Relaxed point defects in Sr2GeSiAs4 (C2/c)

Each is one defect in a periodic cell, named by the atoms that it adds and removes. Nearby atoms may have rearranged, and its site needn't be the most stable one. Unless it was free, the lattice is the bulk crystal's, which may come from another functional.

One interstitial Sr atom (As32Ge8Si8Sr17, charge +3, atomic moments summing to 0.5 μB), relaxed in r2SCAN:
65
Lattice="0 -10.7783 0 -10.9245 0 -0.0245 2.6902 0 -14.2175" pbc="T T T"
As -4.283 -2.616 -13.777
As -6.342 -5.839 -13.361
As -0.358 -0.935 -13.394
As 2.098 -8.826 -13.305
Ge -2.982 -0.513 -13.21
Sr -3.975 -8.178 -12.759
Sr 2.099 -3.36 -12.779
Sr -0.152 -6.66 -12.641
Sr -6.421 -0.417 -12.505
Si -4.902 -4.401 -12.133
Si 0.633 -10.143 -11.957
Ge -7.686 -7.257 -11.827
Sr -1.896 -3.103 -11.804
As -3.243 -5.809 -11.067
As -0.979 -8.914 -10.762
As -6.393 -3.342 -10.717
As 1.993 -0.81 -10.703
As -3.302 -0.473 -10.727
As -6.224 -8.534 -10.391
As 0.325 -4.313 -10.224
As -8.941 -6.058 -9.873
Ge -4.77 -2.007 -9.543
Si -7.643 -10.117 -9.333
Si -1.865 -5.018 -9.27
Ge 0.393 -7.8 -9.09
Sr -5.578 -5.689 -8.715
Sr -0.632 -0.7 -8.741
Sr -3.668 -9.068 -8.541
Sr -8.412 -2.866 -8.351
As -3.016 -3.225 -8.158
As -6.11 -0.604 -7.989
As -9.266 -9.422 -7.788
As -1.452 -6.771 -7.808
As -7.638 -5.004 -6.293
As -1.834 -10.027 -6.233
As -5.07 -7.642 -6.237
As 0.302 -2.408 -6.246
Sr -4.762 -2.121 -5.619
Sr 0.652 -7.493 -5.534
Sr -7.33 -9.94 -5.327
Sr -1.931 -4.658 -5.325
Ge -3.401 -8.779 -4.815
Si -6.198 -6.152 -4.832
Ge -8.926 -3.45 -4.846
Si -0.675 -0.76 -4.845
As -7.338 -1.991 -3.709
As -10.243 -10.128 -3.57
As -4.8 -4.716 -3.639
As -4.7 -10.405 -3.518
As -7.663 -7.364 -3.469
As -1.921 -7.352 -3.516
As -10.26 -4.997 -3.504
As -2.203 -1.929 -3.542
Si -8.847 -0.788 -2.356
Ge -6.08 -8.8 -2.292
Si -3.467 -6.106 -2.264
Ge -0.734 -3.382 -2.233
Sr -7.609 -4.61 -1.849
Sr -2.182 -9.966 -1.696
Sr -4.563 -2.301 -1.655
Sr -10.145 -7.556 -1.588
As -7.748 -9.985 -0.929
As -9.87 -2.329 -0.892
As -4.631 -7.547 -0.804
As -2.381 -4.595 -0.794

One interstitial Sr atom (As32Ge8Si8Sr17, charge +1, atomic moments summing to 0.5 μB), loosely relaxed in r2SCAN:
65
Lattice="0 -10.7783 0 -10.9245 0 -0.0245 2.6902 0 -14.2175" pbc="T T T"
As -4.319 -2.805 -13.78
As 0.194 -1.197 -13.464
Ge -3.408 -0.462 -13.506
As -6.223 -5.891 -13.402
As 2.009 -8.743 -13.308
Sr -6.862 -0.285 -12.923
Sr -3.913 -8.026 -12.717
Sr -0.261 -6.67 -12.674
Sr 2.211 -3.544 -12.594
Si -4.849 -4.449 -12.093
Si 0.715 -10.279 -12.006
Ge -7.628 -7.229 -11.835
Sr -1.959 -2.522 -11.616
As -2.91 -5.529 -11.273
As -4.308 -0.202 -11.076
As -0.98 -9.126 -10.771
As -6.047 -8.781 -10.658
As -8.796 -0.811 -10.634
As -6.267 -3.867 -10.374
As 1.594 -5.671 -10.268
As 0.04 -3.765 -9.729
Ge -4.861 -2.1 -9.497
Si -7.497 -10.138 -9.35
Ge 0.329 -7.606 -9.295
Si -1.974 -4.824 -9.188
Sr -3.552 -9.13 -8.597
Sr -6.771 -6.525 -8.577
Sr -0.24 -0.519 -8.53
Sr -8.298 -2.913 -8.345
As -2.834 -2.813 -8.204
As -8.901 -8.868 -7.938
As -1.509 -6.749 -7.879
As -6.058 -0.583 -7.928
As -4.921 -7.593 -6.253
As -1.787 -10.042 -6.192
As -7.262 -4.664 -6.169
As 0.474 -2.307 -6.151
Sr -4.849 -2.296 -5.616
Sr 0.465 -7.692 -5.536
Sr -1.856 -4.624 -5.446
Sr -7.374 -10.042 -5.336
Ge -3.374 -8.82 -4.785
Si -6.107 -6.18 -4.808
Si -0.66 -0.761 -4.756
Ge -8.84 -3.427 -4.736
As -4.697 -10.482 -3.551
As -7.689 -7.41 -3.581
As 0.68 -5.079 -3.593
As -4.724 -4.771 -3.569
As -7.272 -1.973 -3.562
As -2.232 -2.013 -3.588
As -1.909 -7.37 -3.493
As -10.26 -10.179 -3.41
Ge -6.096 -8.839 -2.37
Ge -0.717 -3.46 -2.281
Si -3.411 -6.14 -2.208
Si -8.849 -0.864 -2.235
Sr -7.541 -4.715 -1.882
Sr -2.219 -10.001 -1.645
Sr -10.158 -7.527 -1.538
Sr -4.461 -2.345 -1.454
As -7.748 -9.951 -0.899
As -4.659 -7.618 -0.853
As -9.775 -2.582 -0.898
As -2.264 -4.678 -0.77

One interstitial Ge atom (As32Ge9Si8Sr16, charge +2), loosely relaxed in r2SCAN:
65
Lattice="0 -10.7783 0 -10.9245 0 -0.0245 2.6902 0 -14.2175" pbc="T T T"
As -5.957 -6.305 -13.406
As -3.272 -3.628 -13.384
As -0.273 -0.934 -13.387
As 1.548 -8.402 -13.274
Sr -7.226 -10.564 -13.16
Ge -4.923 -1.805 -12.941
Sr -3.659 -8.576 -12.747
Sr 1.898 -3.286 -12.667
Sr -0.636 -6.239 -12.43
Si -4.746 -4.895 -11.959
Si 0.524 -10.076 -11.875
Ge -7.611 -7.317 -11.871
Ge -1.812 -2.184 -11.931
As -3.513 -0.582 -11.068
As -6.225 -3.334 -10.994
As -6.072 -8.891 -10.76
As -3.459 -6.198 -10.555
As 1.969 -0.666 -10.613
As -0.962 -8.88 -10.542
As 1.92 -5.749 -10.543
As -0.442 -3.608 -10.517
Ge -4.782 -2.012 -9.504
Si -7.533 -10.071 -9.364
Ge 0.599 -7.44 -9.285
Si -2.09 -4.769 -9.3
Sr -6.322 -6.224 -8.836
Sr -0.896 -0.93 -8.787
Sr -8.471 -2.973 -8.584
Sr -3.473 -8.791 -8.547
As -3.257 -3.173 -8.007
As -6.082 -0.584 -8.006
As -8.556 -8.494 -7.948
As -1.103 -6.342 -7.872
As -5.228 -7.73 -6.257
As -7.415 -4.735 -6.277
As -1.65 -9.916 -6.243
As 0.674 -1.892 -6.228
Sr -5.063 -2.329 -5.61
Sr 0.575 -7.557 -5.539
Sr -1.858 -4.47 -5.407
Sr -7.527 -10.086 -5.317
Ge -3.436 -8.79 -4.938
Ge -8.859 -3.348 -4.883
Si -6.221 -6.161 -4.793
Si -0.61 -0.595 -4.708
As -4.732 -10.405 -3.66
As -1.997 -7.296 -3.686
As -10.224 -4.917 -3.66
As -4.809 -4.718 -3.58
As -7.757 -7.379 -3.452
As -7.372 -2.011 -3.537
As -2.183 -1.882 -3.531
As -10.241 -10.021 -3.258
Ge -6.115 -8.859 -2.313
Si -3.451 -6.115 -2.292
Ge -0.65 -3.356 -2.282
Si -8.832 -0.804 -2.185
Sr -2.317 -9.857 -1.766
Sr -7.61 -4.671 -1.78
Sr -4.662 -2.107 -1.59
Sr -10.599 -7.086 -1.525
As -4.559 -7.624 -0.857
As -2.156 -4.728 -0.879
As -7.256 -10.505 -0.774
As -9.866 -2.395 -0.76

One interstitial Ge atom (As32Ge9Si8Sr16, charge +1, atomic moments summing to 0.5 μB), loosely relaxed in r2SCAN:
65
Lattice="0 -10.7783 0 -10.9245 0 -0.0245 2.6902 0 -14.2175" pbc="T T T"
As -6.005 -6.32 -13.406
As -3.266 -3.711 -13.383
As -0.215 -0.883 -13.405
As 1.567 -8.427 -13.27
Sr -7.202 -10.58 -13.144
Ge -4.899 -1.881 -12.903
Sr -3.672 -8.586 -12.743
Sr 1.898 -3.27 -12.664
Sr -0.641 -6.225 -12.421
Si -4.773 -4.933 -11.99
Ge -1.775 -2.178 -11.99
Si 0.544 -10.07 -11.882
Ge -7.62 -7.329 -11.875
As -3.469 -0.581 -11.066
As -6.219 -3.346 -11.003
As -6.067 -8.883 -10.738
As -3.479 -6.207 -10.551
As 1.971 -0.66 -10.599
As -0.951 -8.884 -10.543
As 1.93 -5.736 -10.545
As -0.427 -3.584 -10.501
Ge -4.771 -2 -9.519
Si -7.531 -10.064 -9.357
Ge 0.607 -7.431 -9.298
Si -2.097 -4.754 -9.321
Sr -6.325 -6.226 -8.845
Sr -0.908 -0.933 -8.804
Sr -3.462 -8.783 -8.566
Sr -8.484 -2.979 -8.602
As -3.274 -3.182 -8.004
As -6.105 -0.609 -8.001
As -8.561 -8.486 -7.94
As -1.108 -6.333 -7.892
As -5.223 -7.722 -6.261
As -7.398 -4.71 -6.279
As -1.636 -9.903 -6.242
As 0.675 -1.881 -6.232
Sr -5.063 -2.321 -5.603
Sr 0.566 -7.55 -5.539
Sr -1.861 -4.462 -5.414
Sr -7.527 -10.081 -5.32
Ge -3.439 -8.791 -4.94
Ge -8.867 -3.346 -4.884
Si -6.223 -6.152 -4.797
Si -0.614 -0.596 -4.704
As -4.743 -10.398 -3.66
As -2.005 -7.289 -3.69
As 0.686 -4.909 -3.635
As -4.814 -4.714 -3.569
As -7.769 -7.369 -3.472
As -7.374 -2.012 -3.538
As -2.21 -1.879 -3.549
As -10.242 -10.028 -3.244
Ge -6.136 -8.852 -2.311
Si -3.454 -6.111 -2.282
Ge -0.662 -3.334 -2.28
Si -8.823 -0.81 -2.17
Sr -2.316 -9.856 -1.768
Sr -7.626 -4.669 -1.758
Sr -10.627 -7.077 -1.507
Sr -4.684 -2.093 -1.536
As -4.557 -7.632 -0.86
As -2.145 -4.731 -0.877
As -7.227 -10.53 -0.769
As -9.845 -2.405 -0.748

As in place of one Sr atom (As33Ge8Si8Sr15, charge +1), loosely relaxed in r2SCAN:
64
Lattice="0 -10.7783 0 -10.9245 0 -0.0245 2.6902 0 -14.2175" pbc="T T T"
As 1.647 -8.37 -13.438
As -0.384 -0.958 -13.372
As -6.068 -6.089 -13.319
As -3.46 -3.399 -13.319
Sr -3.719 -8.454 -12.733
Sr 1.904 -3.293 -12.688
Sr -0.709 -6.103 -12.49
Sr -5.927 -0.945 -12.524
Si 0.655 -10.051 -12.052
Ge -7.644 -7.387 -11.927
Si -4.781 -4.71 -11.887
Ge -2.011 -2.04 -11.877
As -8.837 -0.701 -10.856
As -6.057 -8.876 -10.755
As -0.911 -8.832 -10.79
As -3.442 -0.414 -10.706
As 1.892 -5.766 -10.625
As -0.515 -3.492 -10.564
As -6.27 -3.443 -10.611
As -3.493 -6.09 -10.526
Si -7.554 -10.114 -9.457
Ge 0.574 -7.449 -9.415
Ge -4.769 -1.961 -9.352
Si -2.081 -4.687 -9.277
Sr -6.463 -6.289 -8.92
Sr -0.712 -0.709 -8.886
Sr -3.332 -8.698 -8.712
Sr -8.633 -3.02 -8.628
As -8.896 -8.855 -8.025
As -1.053 -6.318 -7.917
As -3.145 -3.083 -7.893
As -6.308 -0.633 -7.926
As -1.637 -9.828 -6.331
As -5.073 -7.62 -6.264
As -7.549 -4.813 -6.259
As 0.334 -2.337 -6.245
Sr -5.247 -2.426 -5.665
Sr 0.727 -7.551 -5.623
As -6.695 -9.352 -5.512
Sr -1.878 -4.545 -5.358
Ge -3.269 -8.751 -4.889
Si -0.7 -0.677 -4.895
Si -6.181 -6.042 -4.812
Ge -8.938 -3.378 -4.795
As -4.907 -10.343 -3.96
As -7.526 -7.612 -3.726
As 0.671 -10.033 -3.629
As -1.866 -7.325 -3.567
As -2.318 -1.872 -3.638
As -7.416 -1.965 -3.506
As -10.249 -4.959 -3.438
As -4.916 -4.756 -3.397
Si -8.935 -0.643 -2.357
Ge -0.8 -3.301 -2.278
Ge -6.015 -8.882 -2.248
Si -3.421 -6.173 -2.231
Sr -1.873 -10.172 -1.646
Sr -9.902 -7.712 -1.522
Sr -4.75 -2.127 -1.537
Sr -8.061 -4.133 -1.412
As -7.606 -10.133 -0.892
As -2.472 -4.46 -0.882
As -10.349 -1.834 -0.855
As -4.304 -7.917 -0.838

As in place of one Sr atom (As33Ge8Si8Sr15, charge -1), loosely relaxed in r2SCAN:
64
Lattice="0 -10.7783 0 -10.9245 0 -0.0245 2.6902 0 -14.2175" pbc="T T T"
As 1.721 -8.411 -13.427
As -5.644 -6.222 -13.335
As -3.495 -3.321 -13.318
As -0.398 -0.83 -13.331
As -3.67 -7.734 -13.216
Sr 1.787 -3.129 -12.701
Sr -5.811 -0.821 -12.56
Sr -0.94 -6.168 -12.452
Si 0.718 -10.004 -11.982
Ge -7.442 -7.454 -11.978
Ge -2.026 -1.962 -11.873
Si -4.665 -4.647 -11.788
As 2.033 -5.766 -10.8
As -8.804 -0.637 -10.765
As -5.892 -8.924 -10.746
As -0.777 -8.768 -10.663
As -6.219 -3.412 -10.588
As -0.504 -3.434 -10.615
As -3.457 -0.366 -10.641
As -3.389 -5.941 -10.332
Si -7.473 -10.044 -9.416
Ge 0.737 -7.351 -9.424
Ge -4.693 -1.982 -9.294
Si -1.986 -4.529 -9.166
Sr -6.375 -6.304 -8.897
Sr -0.704 -0.677 -8.889
Sr -3.22 -8.54 -8.781
Sr -8.723 -3.18 -8.676
As -8.634 -8.555 -7.972
As -6.401 -0.779 -7.963
As -0.594 -5.952 -7.892
As -2.942 -2.874 -7.776
As -7.293 -4.652 -6.354
As -1.853 -9.93 -6.301
As -4.851 -7.453 -6.269
As 0.193 -2.432 -6.303
Sr 0.415 -7.709 -5.566
Sr -5.044 -2.285 -5.612
Sr -7.289 -9.9 -5.478
Sr -2.095 -4.759 -5.288
Si -6.174 -6.085 -4.88
Ge -8.978 -3.492 -4.945
Si -0.786 -0.757 -4.923
Ge -3.392 -8.758 -4.799
As -4.709 -10.459 -3.65
As 0.636 -10.181 -3.652
As -7.504 -2.002 -3.729
As -7.723 -7.336 -3.644
As -2.295 -1.965 -3.566
As 0.658 -5.101 -3.542
As -4.939 -4.695 -3.461
As -2.018 -7.406 -3.285
Ge -6.233 -8.924 -2.451
Si -8.936 -0.791 -2.382
Ge -0.771 -3.451 -2.311
Si -3.602 -6.071 -2.146
Sr -7.769 -4.466 -1.758
Sr -2.028 -10.154 -1.682
Sr -9.844 -7.849 -1.454
Sr -4.783 -2.044 -1.481
As -7.691 -10.181 -0.959
As -10.093 -2.23 -0.904
As -4.775 -7.802 -0.845
As -2.515 -4.441 -0.829

As in place of one Sr atom (As33Ge8Si8Sr15, charge -3), loosely relaxed in r2SCAN:
64
Lattice="0 -10.7783 0 -10.9245 0 -0.0245 2.6902 0 -14.2175" pbc="T T T"
As 1.69 -8.445 -13.39
As -5.954 -6.171 -13.407
As -3.713 -3.116 -13.36
As -0.384 -0.903 -13.358
Sr -3.7 -8.487 -12.776
Sr 1.82 -3.167 -12.706
Sr -0.604 -6.243 -12.531
Sr -6.035 -0.86 -12.526
Si 0.607 -10.031 -11.987
Si -4.826 -4.667 -11.981
Ge -7.604 -7.331 -11.946
Ge -2.073 -1.981 -11.919
As -1.021 -8.859 -10.802
As -6.057 -8.845 -10.724
As -3.475 -6.049 -10.668
As 1.89 -5.684 -10.707
As -6.366 -3.461 -10.697
As -0.577 -3.482 -10.655
As -3.496 -0.355 -10.697
As 1.977 -0.589 -10.62
Ge 0.648 -7.498 -9.462
Ge -4.833 -2 -9.45
Si -7.533 -10.03 -9.338
Si -2.109 -4.685 -9.336
Sr -6.434 -6.215 -8.879
Sr -0.921 -0.852 -8.81
Sr -3.251 -8.569 -8.682
Sr -8.693 -3.076 -8.62
As -0.961 -6.223 -7.994
As -3.253 -3.151 -7.952
As -6.325 -0.73 -7.996
As -8.463 -8.516 -7.776
As -5.023 -7.65 -6.274
As -7.326 -4.559 -6.276
As 0.433 -2.254 -6.27
As -1.896 -10.027 -6.236
As -6.86 -9.214 -5.765
Sr 0.452 -7.822 -5.613
Sr -5.113 -2.104 -5.572
Sr -1.785 -4.523 -5.426
Si -6.169 -6.051 -4.906
Si -0.697 -0.744 -4.863
Ge -8.871 -3.344 -4.693
Ge -3.382 -8.809 -4.613
As -7.585 -7.649 -3.903
As -2.201 -1.999 -3.561
As -4.716 -10.66 -3.465
As 0.578 -10.138 -3.465
As -1.759 -7.175 -3.516
As -10.253 -5.219 -3.547
As -4.869 -4.762 -3.5
As -7.238 -1.816 -3.452
Ge -6.08 -8.986 -2.317
Ge -0.682 -3.503 -2.286
Si -8.882 -0.71 -2.27
Si -3.409 -6.138 -2.24
Sr -2.178 -9.979 -1.703
Sr -7.851 -4.325 -1.677
Sr -9.999 -7.705 -1.57
Sr -4.577 -2.297 -1.502
As -4.488 -7.728 -0.888
As -10.066 -2.204 -0.861
As -7.815 -9.963 -0.84
As -2.363 -4.569 -0.829

As in place of one Sr atom (As33Ge8Si8Sr15, charge -5), relaxed in r2SCAN:
64
Lattice="0 -10.7783 0 -10.9245 0 -0.0245 2.6902 0 -14.2175" pbc="T T T"
As -5.279 -6.377 -13.547
As 1.605 -8.448 -13.397
As -3.245 -7.712 -13.365
As -3.34 -3.422 -13.36
As -0.387 -0.857 -13.319
Sr 1.846 -3.179 -12.658
Sr -5.882 -0.71 -12.564
Sr -0.815 -6.173 -12.375
Ge -7.627 -7.13 -12.108
Si 0.634 -10.01 -11.966
Si -4.624 -4.748 -11.97
Ge -2.015 -2.004 -11.874
As -6.071 -8.766 -10.837
As -6.248 -3.489 -10.808
As -8.858 -0.628 -10.749
As -3.493 -0.421 -10.688
As -0.859 -8.813 -10.601
As 1.841 -5.76 -10.488
As -0.498 -3.464 -10.54
As -3.463 -5.968 -10.361
Si -7.514 -9.979 -9.467
Ge -4.759 -2.054 -9.389
Ge 0.571 -7.399 -9.249
Si -2.046 -4.611 -9.15
Sr -6.48 -6.321 -8.88
Sr -0.802 -0.71 -8.856
Sr -3.413 -8.634 -8.79
Sr -8.622 -3.057 -8.656
As -6.354 -0.717 -8.034
As -8.717 -8.657 -7.908
As -1.144 -6.34 -7.79
As -3.026 -2.919 -7.814
As -1.827 -9.884 -6.285
As -4.932 -7.509 -6.295
As -7.382 -4.647 -6.301
As 0.273 -2.387 -6.33
Sr -5.105 -2.332 -5.617
Sr -7.259 -9.887 -5.468
Sr 0.484 -7.648 -5.508
Sr -1.984 -4.652 -5.272
Si -0.758 -0.744 -4.955
Si -6.182 -6.109 -4.902
Ge -8.967 -3.4 -4.751
Ge -3.409 -8.747 -4.691
As -4.812 -10.623 -3.685
As 0.662 -10.185 -3.641
As -7.706 -7.337 -3.604
As -2.236 -1.945 -3.551
As -7.295 -1.8 -3.635
As -4.87 -4.737 -3.497
As -1.752 -7.237 -3.399
As 0.567 -5.202 -3.427
Ge -6.193 -8.961 -2.445
Si -8.858 -0.702 -2.324
Si -3.412 -6.078 -2.22
Ge -0.735 -3.457 -2.243
Sr -2.119 -10.019 -1.776
Sr -7.752 -4.405 -1.843
Sr -4.681 -2.111 -1.499
Sr -9.936 -7.689 -1.369
As -4.457 -7.914 -1.054
As -7.753 -10.002 -0.882
As -10.018 -2.208 -0.892
As -2.48 -4.445 -0.788

As in place of one Sr atom (As33Ge8Si8Sr15, charge -2, atomic moments summing to 0.5 μB), loosely relaxed in r2SCAN:
64
Lattice="0 -10.7783 0 -10.9245 0 -0.0245 2.6902 0 -14.2175" pbc="T T T"
As 1.701 -8.439 -13.385
As -5.962 -6.175 -13.392
As -3.701 -3.116 -13.359
As -0.392 -0.913 -13.349
Sr -3.711 -8.489 -12.765
Sr 1.814 -3.174 -12.698
Sr -0.607 -6.233 -12.523
Sr -6.034 -0.856 -12.52
Si 0.613 -10.034 -11.989
Si -4.819 -4.664 -11.978
Ge -7.607 -7.331 -11.935
Ge -2.079 -1.984 -11.907
As -1.008 -8.853 -10.803
As -6.058 -8.851 -10.724
As -3.476 -6.047 -10.658
As 1.886 -5.691 -10.698
As -6.354 -3.454 -10.692
As -3.503 -0.357 -10.691
As -0.58 -3.488 -10.648
As 1.979 -0.594 -10.622
Ge 0.636 -7.491 -9.452
Ge -4.832 -1.994 -9.431
Si -7.539 -10.028 -9.34
Si -2.115 -4.681 -9.322
Sr -6.422 -6.21 -8.904
Sr -0.912 -0.846 -8.843
Sr -3.246 -8.569 -8.704
Sr -8.69 -3.082 -8.639
As -0.974 -6.224 -7.977
As -6.343 -0.726 -7.986
As -3.247 -3.142 -7.935
As -8.467 -8.493 -7.801
As -1.869 -10.045 -6.257
As -5.037 -7.671 -6.26
As -7.287 -4.558 -6.289
As 0.407 -2.281 -6.257
As -6.862 -9.218 -5.764
Sr 0.466 -7.818 -5.623
Sr -5.104 -2.057 -5.57
Sr -1.821 -4.54 -5.411
Si -6.168 -6.053 -4.89
Ge -8.867 -3.377 -4.774
Si -0.697 -0.749 -4.846
Ge -3.359 -8.834 -4.697
As -7.593 -7.643 -3.897
As -10.174 -5.146 -3.562
As -2.205 -1.994 -3.551
As -4.627 -10.561 -3.466
As 0.573 -10.128 -3.468
As -1.852 -7.262 -3.534
As -4.883 -4.745 -3.495
As -7.346 -1.913 -3.486
Ge -6.07 -8.94 -2.321
Ge -0.67 -3.475 -2.291
Si -8.912 -0.718 -2.275
Si -3.449 -6.139 -2.24
Sr -2.141 -9.998 -1.645
Sr -9.977 -7.709 -1.565
Sr -7.831 -4.348 -1.607
Sr -4.587 -2.265 -1.513
As -7.771 -10.001 -0.868
As -4.505 -7.709 -0.856
As -2.354 -4.578 -0.86
As -10.078 -2.193 -0.842

As in place of one Ge atom (As33Ge7Si8Sr16, charge +1), relaxed in r2SCAN:
64
Lattice="0 -10.7783 0 -10.9245 0 -0.0245 2.6902 0 -14.2175" pbc="T T T"
As 1.703 -8.478 -13.378
As -5.924 -6.213 -13.379
As -3.711 -3.115 -13.375
As -0.472 -0.822 -13.361
Sr -3.65 -8.536 -12.695
Sr 1.809 -3.146 -12.706
Sr -0.592 -6.195 -12.485
Sr -6.016 -0.871 -12.514
Si 0.65 -10.06 -11.973
Si -4.81 -4.672 -11.98
Ge -7.569 -7.373 -11.945
Ge -2.089 -1.987 -11.914
As -6.039 -8.884 -10.727
As -0.845 -8.829 -10.658
As -3.444 -6.053 -10.681
As 1.957 -5.761 -10.661
As -0.562 -3.485 -10.687
As -6.304 -3.445 -10.663
As -8.899 -0.662 -10.708
As -3.502 -0.371 -10.67
Si -7.535 -10.087 -9.386
Ge 0.642 -7.382 -9.373
Si -2.073 -4.694 -9.369
Ge -4.815 -1.994 -9.381
Sr -6.338 -6.237 -8.888
Sr -0.862 -0.834 -8.875
Sr -8.704 -3.126 -8.661
Sr -3.25 -8.525 -8.635
As -8.634 -8.54 -7.985
As -3.168 -3.147 -7.969
As -0.949 -6.176 -7.933
As -6.398 -0.779 -7.941
As -1.862 -10.022 -6.299
As -7.314 -4.628 -6.309
As 0.418 -2.237 -6.272
As -5.1 -7.681 -6.239
Sr 0.447 -7.658 -5.638
Sr -5 -2.29 -5.636
Sr -7.386 -9.961 -5.399
Sr -1.898 -4.556 -5.391
Si -6.159 -6.077 -4.87
Ge -8.862 -3.373 -4.873
Si -0.693 -0.698 -4.876
Ge -3.397 -8.779 -4.845
As 0.661 -10.091 -3.569
As -1.908 -7.341 -3.571
As -10.178 -5.006 -3.605
As -7.366 -1.936 -3.581
As -2.227 -1.913 -3.58
As -4.669 -10.443 -3.541
As -7.703 -7.241 -3.522
As -4.807 -4.734 -3.529
As -6.149 -8.795 -2.344
Si -3.417 -6.125 -2.271
Ge -0.69 -3.4 -2.301
Si -8.901 -0.71 -2.316
Sr -2.122 -10.012 -1.689
Sr -7.711 -4.49 -1.674
Sr -10.104 -7.565 -1.511
Sr -4.542 -2.285 -1.476
As -7.814 -9.9 -0.913
As -4.432 -7.777 -0.878
As -2.288 -4.606 -0.859
As -10.004 -2.228 -0.879

Sr in place of one As atom (As31Ge8Si8Sr17, charge +3), loosely relaxed in r2SCAN:
64
Lattice="0 -10.7783 0 -10.9245 0 -0.0245 2.6902 0 -14.2175" pbc="T T T"
Sr -2.491 -10.008 -13.732
As -3.846 -2.798 -13.458
As 1.765 -8.729 -13.355
As -0.191 -1.043 -13.28
Sr -4.764 -7.323 -13.037
Sr 1.956 -3.273 -12.628
Sr -0.571 -6.354 -12.518
Sr -6.322 -0.52 -12.512
Ge -7.689 -7.225 -12.109
Si -4.7 -4.242 -11.872
Ge -2.031 -2.052 -11.887
Si 0.687 -10.13 -11.845
As -3.471 -5.874 -10.758
As -3.498 -0.3 -10.841
As -0.916 -8.876 -10.661
As -6.095 -8.728 -10.704
As -0.525 -3.545 -10.727
As -6.338 -3.277 -10.664
As 1.896 -5.778 -10.649
As -8.909 -0.667 -10.513
Ge 0.588 -7.399 -9.365
Ge -4.778 -1.818 -9.381
Si -7.551 -9.951 -9.324
Si -2.082 -4.602 -9.336
Sr -6.386 -6.133 -8.873
Sr -0.908 -0.804 -8.848
Sr -3.363 -8.498 -8.728
Sr -8.729 -3.121 -8.577
As -1.046 -6.196 -7.971
As -3.195 -3.051 -7.978
As -8.683 -8.428 -7.918
As -6.341 -0.638 -7.93
As -7.108 -4.371 -6.287
As 0.294 -2.268 -6.316
As -2.221 -10.216 -6.226
As -5.144 -7.704 -6.223
Sr 0.19 -7.802 -5.641
Sr -4.838 -1.987 -5.495
Sr -1.954 -4.596 -5.383
Sr -7.427 -9.866 -5.346
Si -6.215 -6.056 -4.903
Ge -8.88 -3.278 -4.938
Si -0.757 -0.732 -4.89
Ge -3.599 -8.869 -4.704
As -10.167 -4.964 -3.692
As -4.751 -4.681 -3.667
As 0.621 -10.091 -3.61
As -7.862 -7.158 -3.614
As -7.399 -1.812 -3.642
As -2.215 -1.979 -3.524
As -2.088 -7.474 -3.438
As -4.825 -10.337 -3.12
Ge -6.348 -8.561 -2.319
Ge -0.606 -3.421 -2.337
Si -8.927 -0.647 -2.282
Si -3.509 -6.094 -2.246
Sr -7.56 -4.409 -1.936
Sr -1.861 -10.275 -1.725
Sr -10.481 -7.336 -1.592
Sr -4.16 -2.759 -1.321
As -8.054 -9.649 -0.887
As -1.918 -4.941 -0.864
As -9.961 -2.253 -0.867
As -5.129 -7.038 -0.765

Sr in place of one As atom (As31Ge8Si8Sr17, charge -3), relaxed in r2SCAN:
64
Lattice="0 -10.7783 0 -10.9245 0 -0.0245 2.6902 0 -14.2175" pbc="T T T"
As 1.797 -8.56 -13.49
As -6.068 -5.998 -13.513
As -3.892 -2.946 -13.512
As -0.202 -1.096 -13.505
Sr -3.955 -8.231 -12.754
Sr 2.031 -3.31 -12.691
Sr -5.898 -0.808 -12.554
Sr -0.282 -6.369 -12.435
Si 0.706 -10.171 -12.199
Si -4.807 -4.587 -12.115
Ge -7.879 -6.936 -12.04
Ge -1.994 -2.179 -11.98
As -1.22 -9.161 -11.184
As -3.136 -5.858 -10.96
As -8.685 -0.587 -10.897
As -3.172 -0.094 -10.925
As -6.427 -3.709 -10.596
As -6.324 -8.124 -10.394
As 0.391 -4.001 -10.121
Ge -4.765 -1.94 -9.664
Ge -0.004 -7.902 -9.451
Si -7.601 -9.85 -9.427
Si -1.699 -4.709 -9.395
Sr -0.734 -0.969 -9.089
Sr -8.566 -6.219 -9.042
Sr -3.649 -8.966 -8.581
Sr -4.939 -5.457 -8.458
Sr -8.306 -2.464 -8.379
As -3.027 -3.046 -8.132
As -6.058 -0.376 -8.072
As -9.405 -9.321 -7.962
As -1.496 -6.576 -7.9
As -7.418 -4.701 -6.397
As -5.193 -7.698 -6.285
As 0.296 -2.35 -6.321
As -2.006 -10.104 -6.246
Sr -4.808 -2.001 -5.642
Sr 0.286 -7.73 -5.537
Sr -7.439 -9.888 -5.391
Sr -1.899 -4.56 -5.361
Si -6.21 -6.102 -4.92
Si -0.739 -0.771 -4.897
Ge -8.956 -3.398 -4.774
Ge -3.507 -8.754 -4.701
As -4.818 -4.692 -3.661
As -7.233 -1.79 -3.668
As 0.626 -10.164 -3.576
As -7.731 -7.272 -3.578
As -4.94 -10.496 -3.521
As -1.843 -7.19 -3.503
As 0.522 -5.188 -3.532
As -2.24 -1.931 -3.53
Ge -6.204 -8.777 -2.303
Si -3.468 -6.076 -2.265
Ge -0.742 -3.448 -2.265
Si -8.842 -0.719 -2.334
Sr -7.758 -4.46 -1.899
Sr -2.328 -9.876 -1.783
Sr -10.057 -7.663 -1.567
Sr -4.664 -2.211 -1.541
As -9.915 -2.31 -0.953
As -7.845 -9.92 -0.878
As -4.588 -7.615 -0.866
As -2.457 -4.513 -0.809
